Relaxed point defects in KPdNb3O9 (Pnc2)

Each is one defect in a periodic cell, named by the atoms that it adds and removes. Nearby atoms may have rearranged, and its site needn't be the most stable one. Unless it was free, the lattice is the bulk crystal's, which may come from another functional.

N in place of one O atom (K8NNb24O71Pd8, charge +1), loosely relaxed in r2SCAN:
112
Lattice="8.8442 0 7.9021 -8.8442 0 7.9021 0 -10.1191 7.9021" pbc="T T T"
O 0.601 -1.852 4.008
O -1.935 -0.497 3.964
O -0.775 -3.86 5.291
O -4.466 -0.033 5.39
O 4.44 -0.025 5.388
O 2.01 -3.921 5.57
O -3.234 -2.546 5.898
Nb -2.629 -4.381 6.043
Nb 0.667 -2.632 6.057
O 2.097 -1.339 6.149
Nb -2.754 -0.613 6.146
Nb 6.152 -0.633 6.173
O -0.84 -1.299 6.392
Pd -0.006 -0.022 7.697
Pd 0.002 -10.118 7.931
O -0.58 -6.997 7.9
O 1.985 -5.661 7.872
Pd 0.008 -5.06 7.883
O -1.97 -4.447 7.86
O 0.625 -3.14 7.927
O -3.177 -0.602 7.919
K -5.212 -2.673 7.96
K 3.667 -2.672 8.004
O 5.726 -0.605 7.959
O -0.747 -1.215 9.238
O -4.424 -5.055 9.339
O 0.747 -8.93 9.358
O 4.423 -5.045 9.363
O 8.129 -1.147 9.412
O -2.049 -8.91 9.601
O -6.788 -1.202 9.62
O 2.02 -1.193 9.566
O 3.199 -7.59 9.848
O -3.209 -2.496 9.834
Nb 2.685 -9.475 9.949
Nb -0.686 -7.577 9.941
O 5.683 -2.508 9.911
Nb 0.653 -2.491 10.016
Nb -2.565 -0.649 9.983
Nb 6.209 -0.63 10.031
O -2.083 -6.293 10.069
Nb -6.1 -5.717 10.102
Nb 2.72 -5.691 10.111
Nb -2.741 -4.386 10.092
Nb 6.133 -4.431 10.095
O -6.766 -3.81 10.144
O 2.053 -3.802 10.108
Nb -8.15 -2.508 10.052
O 0.781 -6.25 10.37
O -0.788 -3.863 10.369
O 8.075 -3.856 10.379
O 4.402 -0.008 10.408
O 2.02 -9.528 11.813
O -0.611 -8.14 11.84
Pd -0.009 -5.064 11.803
O -1.98 -0.614 11.83
Pd -0.007 -0.002 11.833
K -3.678 -7.756 11.898
K 5.185 -7.712 11.929
O -5.655 -5.713 11.873
O 3.16 -5.684 11.887
O 5.698 -4.497 11.867
O -3.173 -4.407 11.863
K -5.163 -2.382 11.932
K 3.634 -2.415 11.929
O 0.589 -1.93 11.876
Pd 0.059 -10.021 11.953
O -8.064 -6.32 13.19
O 0.759 -6.283 13.226
O -0.786 -3.837 13.21
O 6.804 -6.261 13.545
O -2.115 -6.245 13.478
O 2.023 -3.878 13.547
O -5.659 -7.607 13.825
O -3.203 -2.532 13.837
O 3.111 -7.619 13.864
Nb -0.716 -7.503 13.913
Nb 8.18 -7.535 13.913
Nb -6.221 -5.743 13.948
Nb -2.642 -4.395 13.949
Nb 2.741 -9.561 14.031
Nb -6.168 -9.509 14.029
O 6.793 -8.873 14.021
O -2.117 -8.844 14.042
Nb 2.617 -5.73 13.961
Nb 0.638 -2.606 13.97
O 2.021 -1.267 14.032
N 0.619 -9.166 14.053
O 4.425 -5.093 14.33
O -8.099 -8.95 14.353
O -4.439 -5.05 14.353
O -0.77 -1.196 14.378
O -5.714 -9.534 15.82
O 3.143 -9.542 15.82
O -0.522 -6.984 15.764
O 1.993 -5.621 15.794
Pd 0.018 -5.033 15.795
O -1.973 -4.456 15.767
K -3.674 -7.454 15.869
K 5.185 -7.462 15.85
O 0.597 -3.095 15.863
O 0.753 -8.915 17.067
O -2.013 -8.937 17.425
O 3.198 -7.616 17.734
Nb 2.592 -9.475 17.871
Nb -0.637 -7.641 17.869
O -2.033 -6.326 17.926
O -4.385 -10.084 18.301
O 0.794 -6.272 18.26
O 1.964 -9.505 19.715
O -0.612 -8.195 19.737
Pd 0.002 -5.08 19.693

N in place of one O atom (K8NNb24O71Pd8, atomic moments summing to 0.9 μB), loosely relaxed in r2SCAN:
112
Lattice="8.8442 0 7.9021 -8.8442 0 7.9021 0 -10.1191 7.9021" pbc="T T T"
O -1.959 -0.543 3.927
O 0.604 -1.881 3.984
O -0.773 -3.836 5.306
O -4.448 -0.028 5.39
O 4.45 -0.015 5.375
O 2.017 -3.9 5.593
O -3.207 -2.534 5.91
Nb -2.622 -4.385 6.046
Nb 0.676 -2.595 6.051
O 2.107 -1.313 6.144
Nb 6.123 -0.681 6.137
Nb -2.732 -0.609 6.136
O -0.792 -1.217 6.387
O -0.598 -6.982 7.907
O 1.982 -5.66 7.883
Pd 0.002 -5.052 7.889
O -1.978 -4.446 7.87
O 0.612 -3.125 7.919
O -3.153 -0.595 7.916
O 5.714 -0.614 7.936
K -5.201 -2.658 7.961
K 3.666 -2.687 7.984
O 0.765 -8.901 9.315
O -4.426 -5.053 9.345
O -0.76 -1.225 9.261
O 8.111 -1.176 9.347
O 4.421 -5.05 9.364
O -2.042 -8.915 9.583
O -6.799 -1.19 9.602
O 2.024 -1.181 9.564
O -3.215 -2.502 9.847
O 3.21 -7.588 9.854
O 5.654 -2.513 9.892
Nb 2.66 -9.464 9.977
Nb -0.676 -7.6 9.967
Nb -8.167 -2.498 10.023
Nb 0.654 -2.486 10.011
Nb -2.587 -0.655 9.986
Nb 6.208 -0.644 9.991
O -2.072 -6.297 10.078
Nb -6.111 -5.708 10.104
Nb 2.715 -5.692 10.108
Nb -2.733 -4.401 10.099
Nb 6.127 -4.427 10.101
O -6.774 -3.803 10.111
O 2.058 -3.796 10.093
O 0.78 -6.249 10.377
O -0.787 -3.854 10.378
O 8.065 -3.851 10.386
O 4.412 -0.001 10.407
O 2.013 -9.516 11.812
O -0.614 -8.156 11.845
Pd -0.007 -5.058 11.813
O -1.976 -0.605 11.829
Pd 0.026 -10.061 11.896
K -3.653 -7.735 11.915
K 5.186 -7.722 11.931
O -5.668 -5.689 11.874
O 3.152 -5.672 11.885
O 5.682 -4.465 11.875
O -3.181 -4.423 11.864
K -5.175 -2.396 11.931
K 3.642 -2.403 11.934
O 0.605 -1.922 11.87
O -8.067 -6.302 13.206
O 0.752 -6.285 13.231
O -0.779 -3.818 13.213
O -2.067 -6.23 13.495
O 6.808 -6.246 13.531
O 2.03 -3.871 13.548
O -5.638 -7.593 13.827
O 3.18 -7.591 13.846
O -3.187 -2.543 13.812
Nb 8.161 -7.557 13.938
Nb -6.146 -9.502 14.045
O 6.798 -8.873 14.037
O -2.13 -8.829 14.016
Nb -0.63 -7.6 13.962
Nb -6.24 -5.743 13.952
Nb 2.615 -5.72 13.96
Nb -2.622 -4.471 13.955
Nb 0.635 -2.589 13.962
O 2.038 -1.261 14.032
Nb 2.743 -9.519 14.056
N 0.719 -9.062 14.181
O -8.067 -8.92 14.341
O 4.421 -5.066 14.342
O -4.447 -5.044 14.353
O -0.764 -1.183 14.352
Pd 0.002 -10.108 15.678
Pd -8.836 -10.107 15.795
O -5.686 -9.529 15.823
O 3.172 -9.522 15.834
O -0.579 -6.971 15.803
O 1.98 -5.645 15.788
Pd -0.003 -5.041 15.802
O -1.995 -4.457 15.793
O 0.592 -3.108 15.843
K 5.191 -7.453 15.862
K -3.656 -7.449 15.873
O 0.769 -8.887 17.118
O -2.019 -8.931 17.455
O 3.207 -7.604 17.752
Nb 2.606 -9.466 17.891
Nb -0.649 -7.632 17.891
O -2.05 -6.32 17.977
O -4.396 -10.099 18.296
O 0.789 -6.262 18.275
Pd 0 -10.114 19.742
O 1.977 -9.503 19.724
Pd 0.001 -5.066 19.708
O -0.608 -8.188 19.757

N in place of one O atom (K16NNb48O143Pd16, charge -1), loosely relaxed in r2SCAN:
224
Lattice="-8.8442 -10.1191 7.9021 8.8442 -10.1191 7.9021 -8.8442 10.1191 7.9021" pbc="T T T"
O -0.769 -1.232 1.353
Nb 0.661 -2.475 2.102
O -1.99 -0.591 3.923
O -3.161 -4.448 3.974
O 0.619 -1.917 3.968
K -3.641 2.396 4.022
O 0.768 -6.3 5.309
O -0.764 -3.828 5.313
O -4.434 -0.024 5.398
O -2.039 -6.243 5.625
O 2.019 -3.893 5.605
O -3.188 -2.529 5.921
O -5.642 2.537 5.917
Nb -0.68 -7.549 6.047
Nb -6.222 -5.713 6.045
Nb 2.608 -5.724 6.043
Nb -2.615 -4.381 6.045
Nb -6.216 4.407 6.047
Nb 0.672 -2.566 6.055
O -6.799 -1.256 6.143
Nb -2.71 -0.599 6.149
Nb -6.124 0.629 6.144
O -2.123 1.289 6.123
O -4.419 -5.052 6.445
O 4.415 -5.064 6.445
O -0.777 -1.199 6.404
O -4.44 5.076 6.46
O -5.672 -9.515 7.912
O 3.168 -9.51 7.927
O -0.614 -6.986 7.916
O -6.855 -5.66 7.881
O 1.987 -5.661 7.883
Pd -0.002 -5.059 7.893
O -1.989 -4.454 7.885
O -8.237 -3.134 7.92
O 0.614 -3.129 7.916
O -3.162 -0.608 7.926
O -5.674 0.609 7.921
O -6.859 4.462 7.88
O -8.231 6.987 7.919
K -3.651 -7.454 7.96
K 5.186 -7.449 7.964
K -5.192 -2.668 7.964
K -3.651 2.68 7.969
O -8.07 -8.888 9.249
O -0.768 -11.35 9.255
O 0.776 -8.886 9.26
O -0.785 -1.253 9.274
O -9.614 -1.233 9.257
O -8.073 1.23 9.255
O -4.425 -5.062 9.355
O 4.417 -5.06 9.354
O -4.426 5.059 9.356
O -6.806 -11.308 9.561
O 2.036 -11.303 9.574
O -2.033 -8.935 9.564
O 6.808 -8.936 9.556
O -6.811 -1.187 9.567
O -2.038 1.184 9.575
O -3.207 -12.644 9.873
O -5.642 -7.596 9.857
O 3.202 -7.596 9.872
O -3.213 -2.526 9.877
O -5.644 2.521 9.862
Nb 0.655 -12.597 10
Nb -2.623 -10.783 9.98
Nb 6.227 -10.777 9.99
Nb -6.222 -9.459 9.985
Nb 2.624 -9.458 9.995
Nb -9.503 -7.642 9.993
Nb -0.658 -7.643 9.995
Nb -8.191 -2.482 10.002
Nb 0.65 -2.474 10.004
Nb -2.613 -0.669 9.991
Nb -6.218 0.653 9.992
Nb -9.5 2.473 9.997
O -10.901 -6.32 10.082
O -2.056 -6.32 10.089
Nb -6.131 -5.692 10.1
Nb 2.714 -5.686 10.102
Nb -2.72 -4.434 10.099
O -6.791 -3.803 10.091
O 2.048 -3.804 10.095
O -10.894 3.803 10.088
Nb -6.13 4.426 10.1
O -6.792 6.317 10.094
O -4.418 -10.119 10.377
O 4.425 -10.117 10.396
O -8.068 -6.267 10.376
O 0.78 -6.266 10.377
O -9.628 -3.855 10.379
O -0.783 -3.86 10.378
O -4.423 -0.002 10.396
O -8.065 3.854 10.374
O -9.622 6.268 10.378
O -1.985 -10.718 11.819
Pd -8.84 -10.11 11.84
Pd 0 -10.12 11.839
O -6.838 -9.521 11.81
O 1.99 -9.517 11.83
Pd -8.85 -5.064 11.809
Pd -0.002 -5.063 11.807
O -10.825 -0.604 11.814
O -1.992 -0.597 11.83
Pd -8.842 -0.001 11.838
Pd -0.002 0.002 11.841
O -6.854 0.599 11.825
Pd -8.844 5.057 11.807
O -3.171 -14.568 11.877
K -5.189 -12.51 11.92
K 3.657 -12.511 11.927
O 0.611 -12.048 11.867
O -9.47 -8.185 11.852
O -0.612 -8.191 11.863
K -3.655 -7.743 11.917
O -5.688 -5.678 11.877
O 3.166 -5.669 11.878
O -3.17 -4.458 11.876
O -12.028 -4.449 11.866
K -5.195 -2.393 11.923
O -8.227 -1.928 11.866
O 0.605 -1.929 11.869
O -9.456 1.926 11.862
K -12.492 2.382 11.924
K -3.657 2.379 11.921
O -5.677 4.443 11.873
O 0.776 -16.408 13.212
O -0.776 -13.95 13.212
O -8.085 -6.293 13.218
O 0.77 -6.293 13.214
O -9.612 -3.817 13.208
O -0.773 -3.831 13.214
O -4.404 -10.135 13.273
O -13.265 0 13.299
O -4.424 0.003 13.305
O -2.036 -16.368 13.515
O 2.032 -13.992 13.529
O -10.895 -6.219 13.513
O -2.041 -6.246 13.525
O -6.806 -3.882 13.533
O 2.027 -3.878 13.515
O -3.198 -12.663 13.826
O -5.61 -7.583 13.83
O -12.033 -2.541 13.788
O -3.201 -2.54 13.813
O -14.489 2.539 13.817
O -5.644 2.533 13.817
Nb -0.66 -17.662 13.939
Nb -2.628 -14.522 13.943
Nb -11.439 -4.476 13.946
Nb -2.63 -4.412 13.946
Nb 0.644 -12.694 13.956
O -6.733 -11.422 14.044
Nb -2.744 -10.741 14.031
O -2.046 -8.862 14.042
Nb -9.421 -7.637 13.987
Nb -0.652 -7.541 13.95
Nb -6.232 -5.739 13.953
Nb -8.186 -2.589 13.952
Nb 0.654 -2.581 13.955
O -15.633 -1.263 14.038
O -6.784 -1.262 14.035
Nb -11.567 -0.683 14.034
Nb -2.724 -0.637 14.046
Nb -14.965 0.629 14.039
O -10.89 1.243 14.034
O -2.05 1.252 14.042
Nb -6.148 -9.489 14.087
Nb -6.134 0.628 14.054
O -0.781 -11.323 14.317
N -8.062 -8.957 14.301
O 0.78 -8.915 14.323
O -9.613 -1.199 14.324
O -0.782 -1.208 14.322
O -8.059 1.209 14.325
O -4.43 -5.05 14.353
Pd -8.838 -10.103 15.737
Pd -0.003 -10.123 15.749
Pd 0.003 -0.002 15.746
O -0.609 -17.109 15.808
Pd -0.001 -15.182 15.792
O -1.991 -14.587 15.777
O -3.165 -10.726 15.823
O -9.486 -6.97 15.835
O -0.61 -6.986 15.815
O -6.864 -5.671 15.785
Pd -8.862 -5.056 15.8
Pd -0.002 -5.058 15.794
O -10.85 -4.454 15.803
O -1.991 -4.459 15.781
O -8.237 -3.131 15.819
O -12.003 -0.627 15.819
O -3.169 -0.616 15.825
Pd -8.838 0.004 15.751
K -5.184 -12.799 15.884
O -5.654 -9.519 15.856
K -3.647 -7.447 15.874
K -14.021 -2.675 15.862
K -5.191 -2.671 15.872
O -8.067 -8.879 17.158
O -4.422 -5.059 17.26
O -6.816 -11.306 17.476
O -2.04 -8.932 17.47
O -3.204 -12.644 17.764
O -5.637 -7.596 17.784
O -3.197 -2.522 17.771
Nb -2.627 -10.783 17.88
Nb -6.218 -9.459 17.893
Nb -9.505 -7.638 17.887
Nb -2.72 -14.553 18.003
O -10.905 -6.319 18.015
Nb -6.13 -5.689 18.004
Nb -11.564 -4.433 18.001
Nb -2.715 -4.431 18.002
O -6.791 -3.801 17.991
O -4.423 -10.128 18.313
O -8.065 -6.264 18.281
O -9.627 -3.853 18.281
O -6.859 -9.524 19.73
Pd -8.844 -5.058 19.709
K -5.188 -12.52 19.827
O -9.448 -8.19 19.763
O -5.676 -5.661 19.778
O -8.062 -8.918 22.219
